Relaxed structures: C2/c Ta2O5(111) on I222 Ag2BaSnS4(001)

1 cell of Ta2O5(111) on 1 of Ag2BaSnS4(001), with [1-10] along [100]; the film is strained by +2.1% and −4.3% in the plane and −0.1% along its normal. The learned potential PET-MAD placed the film on the substrate, for up to three pairs of terminations. DFT then relaxed up to 6 Å on each side of the interface, with the rest of the substrate held and the rest of the film rigid, and the same atoms of each slab alone.

The interface (12 Ag, 6 Ba, 60 O, 24 S, 6 Sn and 24 Ta atoms), relaxed in r2SCAN+rVV10:
132
Lattice="6.8451 0 0 0 7.1502 0 0 0 57.6" pbc="T T F"
S 4.918 1.414 7.001
S 1.908 5.763 7
Ag 6.836 0.015 7.07
Sn 3.416 0.009 8.247
Ba 0.001 3.582 8.51
S 2.076 1.412 9.716
S 4.763 5.752 9.704
Ag 6.844 0.006 10.027
Ag 3.42 3.58 10.837
S 5.463 2.164 11.063
S 1.377 4.994 11.065
Ba 3.423 0 12.421
Sn 0 3.575 12.421
S 1.39 2.184 13.8
S 5.455 4.966 13.8
Ag 3.423 3.575 13.944
Ag 0 0 14.942
S 4.813 1.391 15.087
S 2.032 5.759 15.087
Sn 3.423 0 16.466
Ba 0 3.575 16.466
S 2.032 1.391 17.844
S 4.813 5.759 17.844
Ag 0 0 17.989
Ag 3.423 3.575 18.987
S 5.455 2.184 19.131
S 1.39 4.966 19.131
Ba 3.423 0 20.51
Sn 0 3.575 20.51
S 1.39 2.184 21.889
S 5.455 4.966 21.889
Ag 3.423 3.575 22.034
Ag 0 0 23.031
S 4.813 1.391 23.176
S 2.032 5.759 23.176
Sn 3.423 0 24.555
Ba 0 3.575 24.555
S 2.029 1.382 25.932
S 4.795 5.744 25.94
Ag 6.835 7.145 26.051
Ag 3.341 3.576 26.957
S 5.373 2.161 27.109
S 1.37 5.043 27.28
Sn 6.82 3.497 28.46
Ba 3.572 7.094 28.778
S 1.343 1.999 29.671
S 5.354 4.734 29.905
Ag 3.304 3.409 29.996
O 6.629 6.99 31.231
O 3.466 6.401 31.355
O 4.846 1.897 31.897
Ta 6.756 1.543 32.136
O 0.211 3.501 32.091
Ta 6.622 5.314 32.193
O 1.904 1.366 32.345
O 3.13 3.996 32.607
Ta 3.207 5.92 33.049
Ta 3.35 2.215 33.131
O 1.29 5.838 33.156
O 5.242 5.317 33.424
O 6.498 0.975 33.859
O 3.885 0.392 34.014
O 4.778 2.813 34.596
O 2.196 2.349 34.785
O 3.295 5.051 35.177
O 0.345 4.422 35.438
Ta 5.283 1.002 35.49
Ta 5.245 4.506 35.491
O 5.533 6.385 35.921
O 1.569 7.017 35.968
Ta 1.761 5.237 36.418
Ta 1.774 1.748 36.459
O 6.69 1.829 36.464
O 3.769 1.172 36.761
O 4.93 3.942 37.184
O 2.331 3.45 37.325
O 3.221 5.831 37.913
O 0.622 5.338 38.054
O 1.785 0.96 38.476
O 5.7 0.318 38.758
Ta 3.776 0.377 38.764
Ta 3.769 4.013 38.793
O 3.99 2.255 39.262
O 0.034 2.902 39.278
Ta 0.26 1.145 39.745
Ta 0.25 4.782 39.773
O 5.169 4.839 39.782
O 2.241 4.196 40.06
O 3.402 6.966 40.483
O 0.803 6.474 40.623
O 1.693 1.705 41.212
O 5.939 1.212 41.353
O 0.257 3.984 41.775
O 4.172 3.342 42.057
Ta 2.248 3.401 42.063
Ta 2.241 7.037 42.092
O 2.461 5.279 42.561
O 5.351 5.926 42.577
Ta 5.577 4.169 43.044
O 3.641 0.713 43.081
Ta 5.567 0.656 43.072
O 0.713 0.07 43.359
O 1.874 2.84 43.782
O 6.12 2.348 43.922
O 0.165 4.729 44.511
O 4.41 4.236 44.652
O 5.574 7.008 45.074
Ta 0.72 2.927 45.415
O 2.659 6.343 45.415
Ta 0.743 6.419 45.401
O 0.923 1.147 45.864
O 3.789 1.759 45.976
Ta 4.083 3.676 46.339
O 2.128 3.746 46.397
Ta 4.113 7.145 46.358
O 6.013 3.107 46.615
O 0.329 5.863 47.102
O 4.561 5.33 47.259
O 5.465 0.57 47.845
O 2.834 7.119 48.046
O 4.006 2.846 48.395
O 1.11 2.295 48.654
Ta 5.987 2.268 48.795
Ta 6.072 5.951 48.8
O 6.193 4.165 49.193
Ta 2.589 2.773 49.592
O 0.699 6.555 49.779
Ta 2.684 6.581 49.752
O 4.535 6.215 49.966
O 2.441 4.537 50.159
O 5.679 1.749 50.42
O 2.728 1.184 50.629

The strained slab of C2/c Ta2O5(111) alone (60 O and 24 Ta atoms), relaxed in r2SCAN+rVV10:
84
Lattice="6.8451 0 0 0 7.1502 0 0 0 33.6" pbc="T T F"
O 6.622 6.991 7.078
O 3.67 6.402 7.306
O 0.065 3.641 7.582
O 4.808 1.942 7.752
O 1.813 1.598 7.941
Ta 6.666 1.595 7.953
Ta 6.752 5.413 8.129
O 3.151 4.002 8.531
Ta 3.28 2.212 8.914
Ta 3.35 5.894 8.932
O 1.382 5.888 9.087
O 5.341 5.322 9.339
O 6.516 1.052 9.661
O 3.885 0.444 9.876
O 4.779 2.839 10.455
O 2.173 2.297 10.614
O 3.335 5.059 11.106
O 0.38 4.416 11.316
Ta 5.232 1.028 11.356
Ta 5.272 4.493 11.375
O 5.562 6.413 11.739
O 1.576 7.027 11.863
Ta 1.754 1.76 12.32
O 6.683 1.838 12.304
Ta 1.785 5.247 12.302
O 3.775 1.168 12.642
O 4.936 3.938 13.066
O 2.337 3.446 13.206
O 3.227 5.827 13.794
O 0.628 5.334 13.935
O 1.791 0.955 14.357
O 5.707 0.314 14.639
Ta 3.782 0.372 14.645
Ta 3.775 4.009 14.674
O 3.996 2.251 15.143
O 0.04 2.897 15.159
Ta 0.267 1.141 15.626
Ta 0.256 4.778 15.654
O 5.175 4.835 15.663
O 2.247 4.192 15.941
O 3.408 6.962 16.364
O 0.809 6.47 16.505
O 1.699 1.7 17.093
O 5.945 1.208 17.234
O 0.263 3.979 17.656
O 4.178 3.338 17.938
Ta 2.254 3.396 17.944
Ta 2.247 7.032 17.973
O 2.468 5.274 18.442
O 5.357 5.921 18.458
Ta 5.584 4.164 18.925
O 3.647 0.708 18.962
Ta 5.573 0.651 18.953
O 0.719 0.065 19.24
O 1.88 2.836 19.663
O 6.126 2.344 19.804
O 0.171 4.724 20.392
O 4.417 4.232 20.533
O 5.58 7.003 20.955
Ta 0.726 2.923 21.296
O 2.665 6.338 21.296
Ta 0.749 6.415 21.282
O 0.929 1.143 21.746
O 3.795 1.754 21.858
Ta 4.089 3.672 22.22
Ta 4.12 7.141 22.239
O 2.135 3.741 22.278
O 6.019 3.103 22.497
O 0.335 5.859 22.983
O 4.568 5.325 23.14
O 5.471 0.566 23.727
O 2.841 7.115 23.928
O 4.012 2.842 24.277
O 1.116 2.29 24.535
Ta 5.993 2.263 24.677
Ta 6.078 5.947 24.681
O 6.199 4.16 25.074
Ta 2.595 2.769 25.474
Ta 2.69 6.576 25.633
O 0.705 6.55 25.661
O 4.542 6.211 25.847
O 2.447 4.533 26.041
O 5.685 1.744 26.301
O 2.734 1.18 26.51
